Relaxed structures from a DFT study of the reaction O-MoCl2(OH)2* + H2O → O-MoCl(OH)3* + HCl (co-reactant's ligand exchange; following O-H* + MoCl5 → O-MoCl4* + HCl and then O-MoCl4* + H2O → O-MoCl3(OH)* + HCl and then O-MoCl3(OH)* + H2O → O-MoCl2(OH)2* + HCl; the grafted Mo is bonded to one O of the surface) on α-cristobalite SiO2(101) with 4.9 single silanols per nm²

They can include metastable forms and reference structures, such as a clean host or a free molecule. Learned potentials proposed many of the starting structures, and made any amorphous part.

A slab (Cl2H17MoO66Si32, net moment 1 μB), relaxed in r2SCAN+rVV10 with the first 40 atoms held:
118
Lattice="12.8567 0 0 -2.0524 12.6918 0 0 0 25" pbc="T T F"
H 7.08 2.814 6
H 3.353 5.987 6
H -0.375 9.16 6
H 8.755 12.333 6
H 1.73 0.184 6.474
H 10.859 3.357 6.474
H 7.132 6.53 6.474
H 3.405 9.703 6.474
O 5.86 1.102 7.332
O 2.133 4.275 7.332
O 11.262 7.448 7.332
O 7.535 10.621 7.332
Si 6.589 2.542 7.355
Si 2.862 5.715 7.355
Si -0.866 8.888 7.355
Si 8.264 12.061 7.355
Si 2.254 0.294 7.843
O 9.266 0.518 7.774
Si 11.383 3.467 7.843
O 5.539 3.691 7.774
Si 7.656 6.64 7.843
O 1.812 6.864 7.774
Si 3.929 9.813 7.843
O 10.942 10.037 7.774
O 0 2.816 7.898
O 9.129 5.989 7.898
O 5.402 9.162 7.898
O 1.675 12.335 7.898
Si 5.232 0.017 8.345
O 2.383 1.84 8.29
Si 1.505 3.19 8.345
O 11.512 5.013 8.29
Si 10.634 6.363 8.345
O 7.785 8.186 8.29
Si 6.907 9.536 8.345
O 4.058 11.358 8.29
O 7.806 2.577 8.414
O 4.078 5.75 8.414
O 0.351 8.923 8.414
O 9.48 12.096 8.414
Si 10.773 11.233 8.844
Si 9.112 1.718 8.862
O 10.409 2.68 8.863
Si 5.377 4.895 8.854
O 6.682 5.844 8.867
Si 1.648 8.067 8.853
O 2.955 9.018 8.862
O -0.779 12.191 8.867
O 5.254 0.676 9.822
O 1.484 3.834 9.822
O 10.685 7.004 9.819
O 6.936 10.168 9.829
O 1.45 7.5 10.35
O 10.514 10.609 10.305
O 8.996 1.151 10.375
O 5.173 4.345 10.368
O 9.276 5.319 11.248
O 1.845 11.618 11.189
Si 4.646 0.35 11.279
Si 0.862 3.611 11.288
Si 10.045 6.746 11.27
O 5.549 8.482 11.279
Si 6.325 9.905 11.296
O 0.143 2.165 11.355
O 8.997 7.925 11.6
O 3.589 1.529 11.684
O -0.153 4.786 11.685
O 5.306 11.096 11.671
O -0.263 10.136 11.841
Si 11.111 10.758 11.798
Si 9.473 1.342 11.919
Si 5.728 4.52 11.882
Si 1.98 7.684 11.871
O 7.197 3.894 12.036
O 3.454 7.041 12.018
O 10.952 0.745 12.212
O -1.608 12.326 12.166
O 9.561 2.904 12.319
O 2.117 3.654 12.319
O 2.122 9.238 12.292
Si 1.224 10.585 12.293
O 5.825 0.414 12.377
Si 12.53 1.026 12.402
Si 8.733 4.283 12.373
O 5.811 6.06 12.351
O 11.201 6.789 12.392
Si 4.972 7.445 12.386
O 7.507 9.924 12.399
Si 3.406 2.782 12.659
O 8.417 0.545 12.843
O 4.719 3.666 12.849
Si -0.337 5.951 12.818
O 0.968 6.893 12.842
Si 8.815 9.042 12.761
O 10.117 9.998 12.818
Si 5.085 12.246 12.79
O 1.299 11.394 13.68
O 0.169 1.566 13.877
O 8.965 4.909 13.853
O 5.179 8.068 13.872
H 8.727 5.828 14.025
H 4.829 8.947 14.062
H 1.936 1.978 14.213
O 2.916 2.175 14.189
O 8.588 8.272 14.176
O 4.839 11.5 14.207
O -0.512 5.329 14.295
H 11.476 4.982 14.521
H 0.203 0.877 14.567
H 7.721 8.383 14.578
H 3.468 1.501 14.785
H 4.205 11.907 14.813
O -0.112 9.605 14.88
Mo 0.496 11.328 15.442
O -0.863 12.325 15.532
H -0.272 8.985 15.602
Cl 4.31 0.358 15.895
Cl 1.024 10.394 17.486

A slab (Cl2H17MoO66Si32, net moment 1 μB), relaxed in r2SCAN+rVV10 with the first 40 atoms held:
118
Lattice="12.8567 0 0 -2.0524 12.6918 0 0 0 25" pbc="T T F"
H 7.08 2.814 6
H 3.353 5.987 6
H -0.375 9.16 6
H 8.755 12.333 6
H 1.73 0.184 6.474
H 10.859 3.357 6.474
H 7.132 6.53 6.474
H 3.405 9.703 6.474
O 5.86 1.102 7.332
O 2.133 4.275 7.332
O 11.262 7.448 7.332
O 7.535 10.621 7.332
Si 6.589 2.542 7.355
Si 2.862 5.715 7.355
Si -0.866 8.888 7.355
Si 8.264 12.061 7.355
Si 2.254 0.294 7.843
O 9.266 0.518 7.774
Si 11.383 3.467 7.843
O 5.539 3.691 7.774
Si 7.656 6.64 7.843
O 1.812 6.864 7.774
Si 3.929 9.813 7.843
O 10.942 10.037 7.774
O 0 2.816 7.898
O 9.129 5.989 7.898
O 5.402 9.162 7.898
O 1.675 12.335 7.898
Si 5.232 0.017 8.345
O 2.383 1.84 8.29
Si 1.505 3.19 8.345
O 11.512 5.013 8.29
Si 10.634 6.363 8.345
O 7.785 8.186 8.29
Si 6.907 9.536 8.345
O 4.058 11.358 8.29
O 7.806 2.577 8.414
O 4.078 5.75 8.414
O 0.351 8.923 8.414
O 9.48 12.096 8.414
Si 10.775 11.236 8.841
Si 9.11 1.718 8.861
O 10.409 2.678 8.862
Si 5.377 4.895 8.854
O 6.682 5.845 8.866
Si 1.648 8.065 8.85
O 2.953 9.019 8.863
O -0.777 12.191 8.868
O 5.235 0.659 9.83
O 1.497 3.833 9.823
O 10.691 7.003 9.82
O 6.944 10.168 9.829
O 1.442 7.486 10.34
O 10.535 10.617 10.31
O 8.975 1.152 10.37
O 5.179 4.349 10.367
Si 4.643 0.367 11.302
O 0.139 2.168 11.335
Si 0.868 3.609 11.287
O 9.287 5.324 11.257
Si 10.059 6.748 11.275
O 5.551 8.493 11.281
Si 6.332 9.912 11.297
O 1.815 11.645 11.266
O 9.019 7.936 11.601
O 3.601 1.554 11.705
O -0.144 4.793 11.668
O 5.317 11.108 11.665
Si 11.11 10.784 11.805
Si 9.47 1.341 11.908
Si 5.739 4.534 11.879
Si 1.989 7.666 11.854
O -0.277 10.128 11.922
O 7.206 3.901 12.031
O 3.463 7.025 11.985
O 10.947 0.728 12.16
O -1.6 12.346 12.184
O 9.569 2.902 12.308
O 2.111 3.656 12.332
O 5.831 6.077 12.339
O 2.13 9.225 12.26
Si 1.232 10.567 12.336
O 5.836 0.421 12.381
Si 12.513 1.044 12.396
Si 8.742 4.282 12.375
O 11.217 6.795 12.398
Si 4.971 7.448 12.381
O 7.517 9.929 12.4
Si 3.413 2.807 12.684
O 8.424 0.549 12.848
O 4.725 3.7 12.85
Si -0.326 5.941 12.817
O 0.975 6.896 12.839
Si 8.82 9.044 12.763
O 10.124 10.012 12.83
Si 5.094 12.249 12.794
O 1.293 11.241 13.786
O 0.085 1.624 13.861
O 8.974 4.896 13.859
O 5.137 8.067 13.87
H 8.718 5.808 14.046
H 4.786 8.945 14.061
O 2.994 2.221 14.23
O 8.618 8.249 14.163
O 4.846 11.49 14.201
H 2.031 2.035 14.328
O -0.488 5.303 14.284
H -0.841 9.631 14.333
H 11.501 4.978 14.54
H 0.171 0.973 14.581
H 7.865 8.486 14.711
H 3.597 1.528 14.83
H 4.219 11.903 14.813
O -0.526 9.826 15.226
Mo 0.461 11.423 15.522
O -0.723 12.627 15.608
Cl 4.437 0.422 15.811
Cl 1.116 10.572 17.543

A slab (Cl2H17MoO66Si32, net moment 1 μB), relaxed in r2SCAN+rVV10 with the first 40 atoms held:
118
Lattice="12.8567 0 0 -2.0524 12.6918 0 0 0 25" pbc="T T F"
H 7.08 2.814 6
H 3.353 5.987 6
H -0.375 9.16 6
H 8.755 12.333 6
H 1.73 0.184 6.474
H 10.859 3.357 6.474
H 7.132 6.53 6.474
H 3.405 9.703 6.474
O 5.86 1.102 7.332
O 2.133 4.275 7.332
O 11.262 7.448 7.332
O 7.535 10.621 7.332
Si 6.589 2.542 7.355
Si 2.862 5.715 7.355
Si -0.866 8.888 7.355
Si 8.264 12.061 7.355
Si 2.254 0.294 7.843
O 9.266 0.518 7.774
Si 11.383 3.467 7.843
O 5.539 3.691 7.774
Si 7.656 6.64 7.843
O 1.812 6.864 7.774
Si 3.929 9.813 7.843
O 10.942 10.037 7.774
O 0 2.816 7.898
O 9.129 5.989 7.898
O 5.402 9.162 7.898
O 1.675 12.335 7.898
Si 5.232 0.017 8.345
O 2.383 1.84 8.29
Si 1.505 3.19 8.345
O 11.512 5.013 8.29
Si 10.634 6.363 8.345
O 7.785 8.186 8.29
Si 6.907 9.536 8.345
O 4.058 11.358 8.29
O 7.806 2.577 8.414
O 4.078 5.75 8.414
O 0.351 8.923 8.414
O 9.48 12.096 8.414
Si 5.38 4.898 8.844
Si 9.102 1.717 8.852
O 10.409 2.669 8.866
O 6.683 5.847 8.866
Si 1.649 8.066 8.851
O 2.953 9.019 8.863
Si 10.776 11.236 8.854
O -0.775 12.192 8.865
O 5.246 0.647 9.838
O 1.521 3.792 9.849
O 10.685 6.995 9.825
O 6.963 10.169 9.823
O 8.868 1.145 10.341
O 5.186 4.341 10.35
O 1.452 7.484 10.342
O 10.561 10.659 10.343
O 9.343 5.247 11.243
O 5.546 8.452 11.211
Si 4.673 0.317 11.308
O 0.151 2.071 11.284
Si 0.884 3.508 11.306
Si 10.079 6.69 11.284
Si 6.33 9.869 11.27
O 1.856 11.591 11.25
O 5.3 11.052 11.634
O -0.126 4.689 11.711
O 9.005 7.837 11.65
O 3.629 1.488 11.751
Si 5.773 4.523 11.846
O 10.905 0.612 11.924
Si 9.436 1.27 11.852
Si 1.998 7.632 11.859
O -0.259 10.15 11.935
Si 11.112 10.773 11.863
O 7.23 3.869 11.992
O 3.479 6.998 11.988
O 9.575 2.817 12.303
O 5.866 6.062 12.316
Si 4.995 7.427 12.342
O 2.125 9.182 12.302
Si 1.252 10.54 12.339
O -1.628 12.325 12.32
O 5.855 0.361 12.404
Si 12.412 0.998 12.354
O 2.098 3.513 12.402
Si 8.772 4.212 12.355
O 11.251 6.721 12.39
O 7.493 9.854 12.388
Si 3.468 2.763 12.703
O 8.439 0.469 12.838
O 4.75 3.701 12.811
Si -0.297 5.869 12.825
O 1.001 6.828 12.831
Si 8.806 8.991 12.772
O 10.098 9.952 12.809
Si 5.11 12.171 12.788
O 12.485 1.692 13.813
O 8.988 4.814 13.846
O 5.2 8.077 13.817
O 1.418 11.263 13.777
H 8.783 5.738 14.028
H 4.887 8.975 13.987
O 8.58 8.282 14.219
O 4.893 11.369 14.177
O 3.301 2.23 14.325
O -0.439 5.282 14.318
H 0.064 1.206 14.524
H 11.666 4.713 14.506
H 2.482 1.701 14.63
H 7.677 8.317 14.553
H 4.05 1.705 14.781
H 4.29 11.77 14.823
O -0.738 10.408 14.935
O 1.696 0.528 15.29
Mo 0.525 11.747 15.392
H -1.161 9.947 15.672
Cl 4.729 0.254 15.892
Cl 0.617 10.857 17.503

A slab (Cl2H19MoO67Si32, net moment 1 μB), relaxed in r2SCAN+rVV10 with the first 40 atoms held:
121
Lattice="12.8567 0 0 -2.0524 12.6918 0 0 0 25" pbc="T T F"
H 7.08 2.814 6
H 3.353 5.987 6
H -0.375 9.16 6
H 8.755 12.333 6
H 1.73 0.184 6.474
H 10.859 3.357 6.474
H 7.132 6.53 6.474
H 3.405 9.703 6.474
O 5.86 1.102 7.332
O 2.133 4.275 7.332
O 11.262 7.448 7.332
O 7.535 10.621 7.332
Si 6.589 2.542 7.355
Si 2.862 5.715 7.355
Si -0.866 8.888 7.355
Si 8.264 12.061 7.355
Si 2.254 0.294 7.843
O 9.266 0.518 7.774
Si 11.383 3.467 7.843
O 5.539 3.691 7.774
Si 7.656 6.64 7.843
O 1.812 6.864 7.774
Si 3.929 9.813 7.843
O 10.942 10.037 7.774
O 0 2.816 7.898
O 9.129 5.989 7.898
O 5.402 9.162 7.898
O 1.675 12.335 7.898
Si 5.232 0.017 8.345
O 2.383 1.84 8.29
Si 1.505 3.19 8.345
O 11.512 5.013 8.29
Si 10.634 6.363 8.345
O 7.785 8.186 8.29
Si 6.907 9.536 8.345
O 4.058 11.358 8.29
O 7.806 2.577 8.414
O 4.078 5.75 8.414
O 0.351 8.923 8.414
O 9.48 12.096 8.414
Si 9.104 1.719 8.85
Si 5.381 4.893 8.848
O 10.409 2.671 8.865
O 6.681 5.85 8.864
Si 1.649 8.064 8.853
O 2.953 9.019 8.864
Si 10.776 11.237 8.851
O -0.775 12.191 8.867
O 5.249 0.685 9.816
O 1.531 3.788 9.846
O 10.684 7.008 9.82
O 6.918 10.168 9.832
O 8.894 1.141 10.342
O 5.21 4.309 10.343
O 1.456 7.48 10.347
O 10.544 10.665 10.342
O 9.323 5.254 11.203
O 1.836 11.632 11.164
Si 4.634 0.376 11.274
O 0.131 2.107 11.319
Si 0.909 3.526 11.308
Si 10.045 6.702 11.263
O 5.547 8.462 11.273
Si 6.313 9.886 11.3
O 8.98 7.856 11.627
O 3.589 1.536 11.706
O -0.109 4.726 11.664
O 5.284 11.059 11.705
Si 9.435 1.298 11.859
Si 5.746 4.502 11.858
Si 1.976 7.657 11.873
O -0.268 10.185 11.929
Si 11.097 10.789 11.857
O 10.9 0.636 12.003
O 7.222 3.887 12.063
O 3.447 7.025 12.056
O 9.592 2.852 12.277
Si 8.768 4.239 12.344
O 5.844 6.056 12.27
O 2.101 9.219 12.268
Si 1.255 10.592 12.268
O -1.645 12.336 12.326
O 5.825 0.407 12.362
Si 12.422 1.021 12.379
O 2.087 3.548 12.421
O 11.209 6.743 12.383
Si 4.978 7.416 12.378
O 7.509 9.899 12.387
O 8.407 0.529 12.838
Si 3.43 2.735 12.783
O 4.722 3.696 12.813
Si -0.334 5.887 12.773
O 0.948 6.865 12.839
Si 8.8 9.001 12.761
O 10.101 9.96 12.822
Si 5.073 12.234 12.791
O 1.484 11.373 13.669
O 8.958 4.951 13.8
O -0.276 1.703 13.851
O 5.075 8.056 13.866
H 9.85 4.907 14.17
O -0.701 5.218 14.212
H 5.956 8.248 14.207
O 8.477 8.305 14.194
O 4.808 11.551 14.244
O 3.216 2.167 14.306
H 8.709 7.374 14.286
H -0.226 4.42 14.466
H -0.098 1.108 14.586
H 4.015 1.87 14.783
H 3.397 10.297 14.892
H 4.389 12.149 14.894
H 2.292 1.059 14.976
O -0.232 10.034 15.032
O 1.939 0.221 15.425
O 2.679 10.042 15.508
Mo 0.941 11.442 15.49
H -0.622 9.578 15.791
Cl 4.859 0.308 16.085
H 3.077 9.909 16.376
Cl 0.796 10.69 17.689

A slab (Cl2H19MoO67Si32, net moment 1 μB), relaxed in r2SCAN+rVV10 with the first 40 atoms held:
121
Lattice="12.8567 0 0 -2.0524 12.6918 0 0 0 25" pbc="T T F"
H 7.08 2.814 6
H 3.353 5.987 6
H -0.375 9.16 6
H 8.755 12.333 6
H 1.73 0.184 6.474
H 10.859 3.357 6.474
H 7.132 6.53 6.474
H 3.405 9.703 6.474
O 5.86 1.102 7.332
O 2.133 4.275 7.332
O 11.262 7.448 7.332
O 7.535 10.621 7.332
Si 6.589 2.542 7.355
Si 2.862 5.715 7.355
Si -0.866 8.888 7.355
Si 8.264 12.061 7.355
Si 2.254 0.294 7.843
O 9.266 0.518 7.774
Si 11.383 3.467 7.843
O 5.539 3.691 7.774
Si 7.656 6.64 7.843
O 1.812 6.864 7.774
Si 3.929 9.813 7.843
O 10.942 10.037 7.774
O 0 2.816 7.898
O 9.129 5.989 7.898
O 5.402 9.162 7.898
O 1.675 12.335 7.898
Si 5.232 0.017 8.345
O 2.383 1.84 8.29
Si 1.505 3.19 8.345
O 11.512 5.013 8.29
Si 10.634 6.363 8.345
O 7.785 8.186 8.29
Si 6.907 9.536 8.345
O 4.058 11.358 8.29
O 7.806 2.577 8.414
O 4.078 5.75 8.414
O 0.351 8.923 8.414
O 9.48 12.096 8.414
Si 5.381 4.893 8.849
Si 10.778 11.238 8.847
Si 9.103 1.719 8.85
O 10.409 2.671 8.864
O 6.68 5.851 8.863
Si 1.65 8.064 8.851
O 2.952 9.02 8.864
O -0.775 12.193 8.867
O 5.242 0.682 9.817
O 1.53 3.789 9.845
O 10.678 7.01 9.82
O 6.915 10.176 9.827
O 8.895 1.138 10.34
O 5.212 4.309 10.344
O 1.458 7.476 10.344
O 10.567 10.653 10.338
O 9.306 5.284 11.224
O 1.784 11.672 11.183
Si 4.617 0.403 11.276
O 0.104 2.146 11.332
Si 0.901 3.554 11.31
Si 10.038 6.726 11.269
O 5.54 8.486 11.279
Si 6.303 9.911 11.296
O -0.099 4.773 11.648
O 8.988 7.897 11.626
O 3.587 1.58 11.69
O 5.274 11.087 11.692
Si 9.426 1.309 11.859
Si 5.743 4.516 11.86
Si 1.98 7.675 11.865
Si 11.088 10.812 11.858
O 10.89 0.645 12.015
O -0.288 10.182 12.029
O 7.216 3.896 12.073
O 3.448 7.042 12.062
O 2.105 9.245 12.229
O 9.59 2.867 12.258
O 5.847 6.074 12.252
Si 1.256 10.614 12.288
O -1.646 12.364 12.293
O 5.803 0.416 12.366
Si 12.411 1.044 12.384
O 2.075 3.574 12.425
Si 8.762 4.25 12.355
O 11.206 6.773 12.388
Si 4.981 7.431 12.381
O 7.505 9.938 12.377
O 8.388 0.553 12.835
Si 3.421 2.762 12.787
O 4.709 3.729 12.819
Si -0.334 5.918 12.771
O 0.94 6.913 12.844
Si 8.785 9.035 12.763
O 10.093 9.994 12.837
Si 5.058 12.251 12.791
O 1.462 11.335 13.712
O 8.957 4.938 13.819
O -0.276 1.701 13.862
O 5.083 8.06 13.872
H 9.847 4.884 14.193
O -0.697 5.242 14.205
H 5.965 8.236 14.221
O 8.43 8.35 14.191
O 4.799 11.56 14.238
O 3.207 2.175 14.298
H -0.456 9.778 14.34
H 8.762 7.463 14.363
H -0.18 4.485 14.496
H -0.098 1.103 14.595
H 4.004 1.859 14.773
H 3.386 10.307 14.936
H 4.369 12.156 14.886
H 2.287 1.058 14.991
O -0.298 10.051 15.257
O 1.934 0.225 15.443
O 2.669 10.054 15.554
Mo 0.933 11.444 15.554
Cl 4.872 0.352 16.041
H 3.063 9.919 16.425
Cl 0.909 10.826 17.78

A slab (Cl2H19MoO67Si32, net moment 1 μB), relaxed in r2SCAN+rVV10 with the first 40 atoms held:
121
Lattice="12.8567 0 0 -2.0524 12.6918 0 0 0 25" pbc="T T F"
H 7.08 2.814 6
H 3.353 5.987 6
H -0.375 9.16 6
H 8.755 12.333 6
H 1.73 0.184 6.474
H 10.859 3.357 6.474
H 7.132 6.53 6.474
H 3.405 9.703 6.474
O 5.86 1.102 7.332
O 2.133 4.275 7.332
O 11.262 7.448 7.332
O 7.535 10.621 7.332
Si 6.589 2.542 7.355
Si 2.862 5.715 7.355
Si -0.866 8.888 7.355
Si 8.264 12.061 7.355
Si 2.254 0.294 7.843
O 9.266 0.518 7.774
Si 11.383 3.467 7.843
O 5.539 3.691 7.774
Si 7.656 6.64 7.843
O 1.812 6.864 7.774
Si 3.929 9.813 7.843
O 10.942 10.037 7.774
O 0 2.816 7.898
O 9.129 5.989 7.898
O 5.402 9.162 7.898
O 1.675 12.335 7.898
Si 5.232 0.017 8.345
O 2.383 1.84 8.29
Si 1.505 3.19 8.345
O 11.512 5.013 8.29
Si 10.634 6.363 8.345
O 7.785 8.186 8.29
Si 6.907 9.536 8.345
O 4.058 11.358 8.29
O 7.806 2.577 8.414
O 4.078 5.75 8.414
O 0.351 8.923 8.414
O 9.48 12.096 8.414
Si 5.381 4.895 8.848
Si 9.102 1.717 8.853
O 10.408 2.669 8.866
O 6.682 5.85 8.864
Si 1.651 8.066 8.856
O 2.954 9.02 8.862
Si 10.775 11.237 8.852
O -0.776 12.191 8.866
O 5.241 0.658 9.835
O 1.512 3.794 9.841
O 10.667 7.003 9.824
O 6.975 10.179 9.816
O 8.874 1.144 10.346
O 10.536 10.666 10.342
O 5.207 4.33 10.35
O 1.474 7.5 10.36
O 9.301 5.263 11.23
O 5.5 8.488 11.178
Si 6.289 9.901 11.237
O 1.744 11.667 11.191
Si 4.601 0.379 11.294
O 0.076 2.139 11.319
Si 0.869 3.551 11.298
Si 10.021 6.714 11.268
O -0.138 4.765 11.639
O 8.954 7.877 11.615
O 5.262 11.1 11.551
O 3.609 1.588 11.715
Si 9.386 1.289 11.875
Si 5.719 4.545 11.871
Si 1.955 7.705 11.896
Si 11.052 10.811 11.869
O 10.856 0.645 12.022
O -0.326 10.19 11.991
O 7.187 3.926 12.102
O 3.437 7.107 12.129
O 9.527 2.843 12.302
O 5.827 6.108 12.263
Si 4.986 7.481 12.346
O 2.055 9.267 12.292
Si 1.192 10.632 12.319
O -1.686 12.363 12.315
O 5.77 0.339 12.416
Si 12.379 1.047 12.383
O 2.05 3.58 12.401
Si 8.74 4.25 12.373
O 11.182 6.772 12.391
O 7.43 9.899 12.384
Si 8.742 9.02 12.746
Si 5.041 12.174 12.744
O 8.356 0.492 12.837
Si 3.399 2.785 12.786
O 4.674 3.772 12.824
Si -0.357 5.912 12.766
O 0.924 6.891 12.841
O 10.024 10 12.821
O 1.415 11.424 13.709
O 8.953 4.957 13.827
O 5.238 8.216 13.786
O 12.536 1.725 13.855
H 6.133 8.111 14.144
H 5.181 10.417 14.077
O 4.821 11.316 14.126
H 9.849 4.904 14.188
O -0.72 5.226 14.198
O 8.382 8.313 14.17
O 3.143 2.244 14.303
H 8.737 7.43 14.322
H -0.238 4.433 14.451
H -0.06 1.139 14.575
H 3.913 1.908 14.815
H 2.181 1.154 14.947
O -0.223 10.075 15.131
H 3.371 10.755 15.096
O 1.805 0.316 15.374
Mo 0.861 11.576 15.532
O 2.686 10.319 15.657
H -0.593 9.643 15.914
Cl 4.701 0.492 16.095
H 3.026 10.333 16.561
Cl 0.675 10.921 17.763

A slab (Cl2H19MoO67Si32, net moment 1 μB), relaxed in r2SCAN+rVV10 with the first 40 atoms held:
121
Lattice="12.8567 0 0 -2.0524 12.6918 0 0 0 25" pbc="T T F"
H 7.08 2.814 6
H 3.353 5.987 6
H -0.375 9.16 6
H 8.755 12.333 6
H 1.73 0.184 6.474
H 10.859 3.357 6.474
H 7.132 6.53 6.474
H 3.405 9.703 6.474
O 5.86 1.102 7.332
O 2.133 4.275 7.332
O 11.262 7.448 7.332
O 7.535 10.621 7.332
Si 6.589 2.542 7.355
Si 2.862 5.715 7.355
Si -0.866 8.888 7.355
Si 8.264 12.061 7.355
Si 2.254 0.294 7.843
O 9.266 0.518 7.774
Si 11.383 3.467 7.843
O 5.539 3.691 7.774
Si 7.656 6.64 7.843
O 1.812 6.864 7.774
Si 3.929 9.813 7.843
O 10.942 10.037 7.774
O 0 2.816 7.898
O 9.129 5.989 7.898
O 5.402 9.162 7.898
O 1.675 12.335 7.898
Si 5.232 0.017 8.345
O 2.383 1.84 8.29
Si 1.505 3.19 8.345
O 11.512 5.013 8.29
Si 10.634 6.363 8.345
O 7.785 8.186 8.29
Si 6.907 9.536 8.345
O 4.058 11.358 8.29
O 7.806 2.577 8.414
O 4.078 5.75 8.414
O 0.351 8.923 8.414
O 9.48 12.096 8.414
Si 9.103 1.718 8.85
Si 5.381 4.893 8.848
O 10.409 2.671 8.865
O 6.681 5.85 8.864
Si 1.649 8.064 8.853
O 2.953 9.019 8.864
Si 10.776 11.237 8.851
O -0.776 12.191 8.866
O 5.25 0.686 9.815
O 1.531 3.788 9.846
O 10.683 7.008 9.82
O 6.918 10.168 9.831
O 8.894 1.139 10.341
O 5.21 4.309 10.344
O 1.457 7.48 10.347
O 10.544 10.663 10.341
O 9.32 5.258 11.206
O 1.835 11.635 11.164
Si 4.635 0.378 11.273
O 0.128 2.112 11.321
Si 0.908 3.53 11.309
Si 10.044 6.705 11.264
O 5.549 8.464 11.277
Si 6.313 9.889 11.3
O 8.981 7.861 11.627
O 3.589 1.539 11.703
O -0.107 4.732 11.664
O 5.283 11.062 11.704
Si 9.435 1.298 11.858
Si 5.746 4.502 11.859
Si 1.978 7.66 11.872
O -0.266 10.186 11.929
Si 11.099 10.791 11.856
O 10.899 0.635 12.002
O 7.221 3.886 12.064
O 3.449 7.027 12.057
O 9.593 2.853 12.273
Si 8.767 4.239 12.345
O 5.844 6.056 12.27
O 2.104 9.223 12.264
Si 1.256 10.594 12.267
O -1.644 12.339 12.321
O 5.824 0.409 12.363
Si 12.421 1.022 12.378
O 2.086 3.549 12.421
O 11.209 6.746 12.385
Si 4.979 7.417 12.38
O 7.511 9.906 12.386
O 8.407 0.531 12.838
Si 3.429 2.735 12.782
O 4.72 3.697 12.814
Si -0.333 5.892 12.773
O 0.949 6.871 12.84
Si 8.8 9.007 12.76
O 10.103 9.964 12.823
Si 5.072 12.237 12.791
O 1.485 11.372 13.67
O 8.958 4.945 13.803
O -0.276 1.702 13.851
O 5.076 8.055 13.868
H 9.851 4.9 14.172
O -0.698 5.224 14.214
H 5.958 8.248 14.208
O 8.471 8.312 14.194
O 4.808 11.552 14.243
O 3.214 2.162 14.303
H 8.715 7.385 14.293
H -0.213 4.434 14.473
H -0.117 1.106 14.588
H 4.013 1.867 14.782
H 3.395 10.29 14.89
H 4.386 12.149 14.893
H 2.288 1.052 14.974
O -0.225 10.024 15.032
O 1.939 0.215 15.426
O 2.68 10.038 15.509
Mo 0.942 11.437 15.492
H -0.612 9.563 15.79
Cl 4.858 0.302 16.089
H 3.081 9.909 16.377
Cl 0.796 10.684 17.691

A slab (Cl2H17MoO66Si32, net moment 1 μB), relaxed in r2SCAN+rVV10 with the first 40 atoms held:
118
Lattice="12.8567 0 0 -2.0524 12.6918 0 0 0 25" pbc="T T F"
H 7.08 2.814 6
H 3.353 5.987 6
H -0.375 9.16 6
H 8.755 12.333 6
H 1.73 0.184 6.474
H 10.859 3.357 6.474
H 7.132 6.53 6.474
H 3.405 9.703 6.474
O 5.86 1.102 7.332
O 2.133 4.275 7.332
O 11.262 7.448 7.332
O 7.535 10.621 7.332
Si 6.589 2.542 7.355
Si 2.862 5.715 7.355
Si -0.866 8.888 7.355
Si 8.264 12.061 7.355
Si 2.254 0.294 7.843
O 9.266 0.518 7.774
Si 11.383 3.467 7.843
O 5.539 3.691 7.774
Si 7.656 6.64 7.843
O 1.812 6.864 7.774
Si 3.929 9.813 7.843
O 10.942 10.037 7.774
O 0 2.816 7.898
O 9.129 5.989 7.898
O 5.402 9.162 7.898
O 1.675 12.335 7.898
Si 5.232 0.017 8.345
O 2.383 1.84 8.29
Si 1.505 3.19 8.345
O 11.512 5.013 8.29
Si 10.634 6.363 8.345
O 7.785 8.186 8.29
Si 6.907 9.536 8.345
O 4.058 11.358 8.29
O 7.806 2.577 8.414
O 4.078 5.75 8.414
O 0.351 8.923 8.414
O 9.48 12.096 8.414
Si 5.382 4.897 8.845
Si 1.648 8.062 8.848
Si 10.777 11.24 8.844
Si 9.104 1.717 8.853
O 10.409 2.67 8.864
O 6.681 5.852 8.863
O 2.948 9.023 8.867
O -0.77 12.189 8.866
O 1.553 3.801 9.839
O 10.657 7.013 9.821
O 6.958 10.173 9.823
O 5.222 0.623 9.851
O 8.891 1.131 10.341
O 5.214 4.325 10.342
O 1.441 7.463 10.334
O 10.555 10.664 10.332
O 5.478 8.521 11.221
Si 4.666 0.404 11.348
O 0.168 2.106 11.284
Si 0.926 3.532 11.299
O 9.356 5.268 11.26
Si 10.054 6.726 11.29
Si 6.317 9.905 11.274
O 1.825 11.676 11.399
O -0.108 4.72 11.646
O 5.317 11.119 11.63
O 8.987 7.87 11.678
Si 9.464 1.291 11.849
O 3.656 1.594 11.766
Si 5.779 4.553 11.842
Si 1.993 7.603 11.847
Si 11.091 10.811 11.846
O -0.29 10.141 11.943
O 10.936 0.636 11.951
O 7.234 3.893 12.027
O 3.47 6.983 11.989
O 5.896 6.114 12.232
O 2.117 9.174 12.247
O 9.608 2.846 12.253
Si 4.987 7.443 12.33
Si 1.225 10.503 12.315
O -1.588 12.359 12.285
O 5.871 0.425 12.42
Si 12.448 1.032 12.357
O 2.097 3.574 12.42
Si 8.777 4.228 12.365
O 11.259 6.779 12.368
O 7.47 9.86 12.399
Si 3.467 2.823 12.809
O 4.738 3.804 12.819
Si -0.324 5.871 12.767
O 0.981 6.83 12.841
Si 8.803 9.033 12.8
O 10.079 10.02 12.806
Si 5.125 12.228 12.79
O 8.461 0.516 12.851
O 12.556 1.708 13.826
O 8.883 4.864 13.85
O 5.178 8.041 13.824
O 1.275 11.014 13.888
H 4.974 8.966 14.008
H 9.764 5.012 14.215
O -0.691 5.194 14.197
O 4.889 11.414 14.171
O 8.708 8.444 14.3
O 3.29 2.313 14.353
H -0.336 4.319 14.382
H 0.146 1.192 14.518
H 7.958 7.881 14.513
H 4.086 1.976 14.796
H 4.322 11.806 14.85
O -1.226 10.9 15.124
H 2.252 1.339 15.183
O 1.668 0.574 15.44
Mo 0.489 11.623 15.404
H -1.475 10.047 15.508
Cl 4.576 0.11 16.037
Cl 0.723 10.362 17.274
